Relaxed surfaces of Au2Zn3 (Fdd2)

Miller indices refer to the conventional cell with roughly a = 9.2 Å, b = 13.3 Å, c = 5.0 Å. A slab's termination, or an adsorbate's site, needn't be the most stable one. Unless it was free, the lattice is the bulk crystal's, which may come from another functional.

A (100) slab (12 Au and 18 Zn atoms), relaxed in r2SCAN+rVV10 with the first 10 atoms held:
30
Lattice="5.0099 0 0 -2.505 6.5771 0 0 0 26.5232" pbc="T T F"
Zn 0.153 1.98 11.704
Au 2.482 0.703 11.819
Zn 2.851 3.289 12.113
Au 2.482 5.874 12.408
Zn 0.153 4.597 12.523
Zn 3.91 1.308 14
Au 1.23 2.585 14.115
Zn 1.598 0 14.41
Au -1.275 3.992 14.705
Zn 1.405 5.269 14.82
Zn 2.614 2.18 7.141
Au -0.01 0.956 7.344
Zn 0.24 3.53 7.299
Zn 2.554 4.846 7.46
Au -0.038 6.067 7.68
Zn 1.477 1.477 9.452
Au 3.804 2.773 9.582
Zn 4.067 0.118 9.734
Au 1.294 4.12 10.069
Zn -1.121 5.367 10.085
Zn 2.637 2.078 16.438
Au 0.042 0.832 16.454
Zn 0.31 3.406 16.789
Au 0.047 6.062 16.941
Zn 2.729 4.766 17.071
Au 3.719 2.779 18.843
Zn 1.302 1.558 19.063
Zn 3.997 0.241 19.224
Au 1.243 4.245 19.179
Zn -1.143 5.469 19.382

A (131) slab (16 Au and 24 Zn atoms), relaxed in r2SCAN+rVV10 with the first 15 atoms held:
40
Lattice="5.2322 0 0 -1.6345 9.316 0 0 0 26.2332" pbc="T T F"
Zn 1.868 6.616 10.86
Au -0.765 7.191 11.141
Au 0.651 4.305 11.361
Au 4.167 1.954 11.718
Zn 3.284 4.583 11.937
Zn 1.149 8.74 12.436
Zn 1.633 2.121 12.544
Zn -1.468 9.215 12.913
Zn 0.217 6.001 13.321
Au 2.75 6.826 13.491
Zn -0.531 3.501 13.966
Au 2.068 4.076 14.246
Au 3.485 1.19 14.466
Au 0.134 8.155 14.824
Zn 0.886 1.468 15.042
Zn 1.657 2.386 7.252
Au 4.26 2.51 7.312
Zn 0.338 0.114 7.629
Au 2.905 0.119 7.688
Zn 4.044 4.942 8.162
Zn 0.239 7.166 8.42
Au 2.874 7.185 8.42
Au 1.402 4.756 8.532
Zn 0.21 2.516 9.527
Zn 2.742 2.921 9.803
Zn 2.638 9.174 10.089
Au 1.63 0.511 10.367
Zn 3.915 5.702 15.655
Zn 2.898 8.53 15.809
Zn 1.344 6.078 15.984
Zn 2.856 2.742 16.436
Au 0.18 3.617 16.415
Au -0.438 7.401 17.607
Au 2.81 4.939 18.074
Zn 2.489 0.391 18.17
Au 5.104 0.495 18.202
Zn 2.162 7.446 18.186
Zn 1.385 2.677 18.633
Zn 0.2 5.124 18.632
Zn 4.064 2.759 18.763

A (151) slab (20 Au and 30 Zn atoms), relaxed in r2SCAN+rVV10 with the first 14 atoms held:
50
Lattice="5.2322 0 0 0.7641 12.813 0 0 0 24.1007" pbc="T T F"
Zn 2.833 7.834 10.21
Zn 4.484 10.37 10.217
Au 2.968 4.097 11.626
Zn 1.584 1.469 11.709
Au 4.684 6.464 11.849
Zn 0.668 8.828 11.923
Zn 1.416 11.41 11.903
Zn 4.2 1.814 12.286
Au 3.268 9.318 12.335
Au 3.95 12.169 12.268
Zn 0.434 4.059 12.468
Zn 2.085 6.595 12.475
Au 0.569 0.322 13.883
Zn 5.181 10.507 13.967
Zn 1.557 9.084 7.289
Au 2.886 11.494 7.299
Zn 5.517 11.52 7.345
Au 3.637 1.108 7.425
Zn 4.701 3.493 7.381
Zn 0.415 6.012 7.352
Zn 4.132 9.196 7.403
Zn 1.014 1.269 7.465
Au 2.076 3.989 7.657
Au 2.931 6.87 7.67
Au 5.415 7.828 9.324
Zn 3.998 5.191 9.39
Zn 2.962 2.418 9.559
Au 1.832 10.231 9.696
Zn 3.054 12.632 9.657
Au 4.923 0.187 9.996
Au 0.295 3.026 10.04
Zn 1.364 5.488 10.009
Au 2.208 2.76 14.075
Zn 3.565 5.068 14.102
Zn 4.256 7.68 14.229
Au 1.57 8.355 14.456
Zn 2.524 10.839 14.526
Zn 3.215 0.34 14.691
Au 0.961 5.504 14.696
Zn 4.875 2.741 14.89
Au 3.882 9.352 16.325
Zn 2.647 6.816 16.503
Au 5.578 11.782 16.457
Zn 1.634 3.819 16.668
Au 4.158 4.62 16.672
Zn 5.242 7.059 16.745
Au 3.282 1.761 16.835
Zn 0.694 1.3 16.936
Zn 1.255 9.395 16.905
Zn 2.968 11.934 16.917

A (111) slab (12 Au and 18 Zn atoms), relaxed in r2SCAN+rVV10 with the first 10 atoms held:
30
Lattice="5.2322 0 0 1.1993 6.9351 0 0 0 26.0874" pbc="T T F"
Zn 2.303 1.425 11.288
Au 4.902 2.065 11.281
Zn 1.584 4.03 11.746
Zn 4.2 4.668 11.959
Au 2.286 6.518 12.77
Zn 3.72 0.09 13.161
Au 3.186 2.791 13.546
Zn 0.652 1.976 13.763
Au 5.802 4.576 14.143
Zn 3.268 5.095 14.806
Zn 4.888 3.699 7.137
Au 2.275 3.799 7.249
Zn 1.161 1.442 7.549
Zn 3.679 6.013 7.525
Zn 1.094 6.062 7.544
Au 3.775 1.365 7.551
Zn 3.169 3.265 9.616
Au 5.538 4.436 9.621
Zn 4.065 0.068 9.861
Au 2.694 6.074 10.015
Au 2.502 0.668 15.47
Zn 6.371 6.827 15.555
Zn 4.501 2.567 15.898
Zn 1.813 3.191 15.965
Au 4.784 5.152 17.056
Zn 2.167 5.203 17.883
Au 4.998 0.548 18.14
Zn 2.366 0.449 18.183
Au 3.256 2.869 18.17
Zn 0.659 2.952 18.35

A (051) slab (36 Au and 54 Zn atoms), relaxed in r2SCAN+rVV10 with the first 30 atoms held:
90
Lattice="9.1873 0 0 0 14.1467 0 0 0 23.7485" pbc="T T F"
Au 0.295 0.113 10.604
Au 6.596 7.186 10.604
Au 8.893 2.985 10.685
Zn 6.481 4.219 10.719
Zn 8.778 5.641 10.732
Au 7.185 10.058 10.685
Zn 0.41 11.293 10.719
Zn 7.3 12.714 10.732
Zn 6.89 1.223 10.815
Zn 0 8.296 10.815
Au 4.299 0.767 11.849
Au 2.002 4.969 11.768
Au 2.591 7.84 11.849
Au 4.888 12.042 11.768
Zn 1.887 2.002 11.884
Zn 4.184 3.423 11.897
Zn 5.003 9.075 11.884
Zn 2.706 10.497 11.897
Zn 4.594 6.078 11.98
Zn 2.297 13.152 11.98
Au 6.596 2.751 12.933
Au 0.295 9.824 12.933
Au 7.185 5.623 13.014
Zn 0.41 6.857 13.049
Au 8.893 12.696 13.014
Zn 6.481 13.931 13.049
Zn 8.778 1.205 13.062
Zn 0 3.861 13.145
Zn 7.3 8.279 13.062
Zn 6.89 10.934 13.145
Zn 4.633 0.706 7.227
Zn 2.519 5.134 7.189
Zn 2.258 7.779 7.227
Zn 4.372 12.207 7.189
Au 2.699 2.509 7.298
Zn 4.894 4.059 7.306
Au 4.675 6.717 7.262
Au 4.192 9.583 7.298
Zn 1.997 11.133 7.306
Au 2.215 13.791 7.262
Zn 7.012 5.659 7.72
Zn 9.066 12.732 7.72
Zn 0.333 1.463 7.926
Zn 6.557 8.537 7.926
Zn 7.29 2.969 8.212
Au 0.162 4.544 8.182
Zn 8.788 10.042 8.212
Au 6.728 11.617 8.182
Au 7.182 0.354 8.268
Au 8.896 7.427 8.268
Au 4.966 2.317 9.369
Au 1.924 9.39 9.369
Zn 1.848 6.444 9.517
Zn 5.042 13.518 9.517
Zn 2.664 0.764 9.611
Zn 2.115 3.465 9.588
Zn 4.226 7.838 9.611
Zn 4.776 10.539 9.588
Au 4.215 5.113 9.686
Au 2.676 12.186 9.686
Au 2.536 3.348 14.064
Au 4.354 10.421 14.064
Au 1.889 0.51 14.166
Zn 2.685 5.993 14.171
Au 5.002 7.583 14.166
Zn 4.205 13.066 14.171
Zn 4.587 1.598 14.291
Zn 5.073 4.562 14.295
Zn 2.304 8.671 14.291
Zn 1.818 11.636 14.295
Au 0.241 5.307 15.429
Au 6.65 12.381 15.429
Au 7.206 1.154 15.464
Au 8.872 8.227 15.464
Zn 0.381 2.433 15.648
Zn 6.51 9.506 15.648
Zn 7.292 3.772 15.725
Zn 6.958 6.444 15.675
Zn 8.786 10.845 15.725
Zn 9.119 13.518 15.675
Au 4.834 3.005 16.428
Au 4.233 5.904 16.41
Au 2.057 10.078 16.428
Au 2.658 12.977 16.41
Zn 4.981 0.121 16.494
Zn 1.909 7.194 16.494
Zn 2.691 1.485 16.601
Zn 2.364 4.099 16.629
Zn 4.199 8.558 16.601
Zn 4.526 11.172 16.629
